Relaxed crystal structures

AlCr(BO3)2 (R-3), relaxed in HSE06:
{"group": "R-3", "cell": {"a": 4.513, "c": 14.033}, "sites": [["Al", "3a", 0, 0, 0], ["Cr", "3b", 0, 0, 0.5], ["B", "6c", 0, 0, 0.2523], ["O", "18f", 0.3089, 0.0093, 0.2522]]}
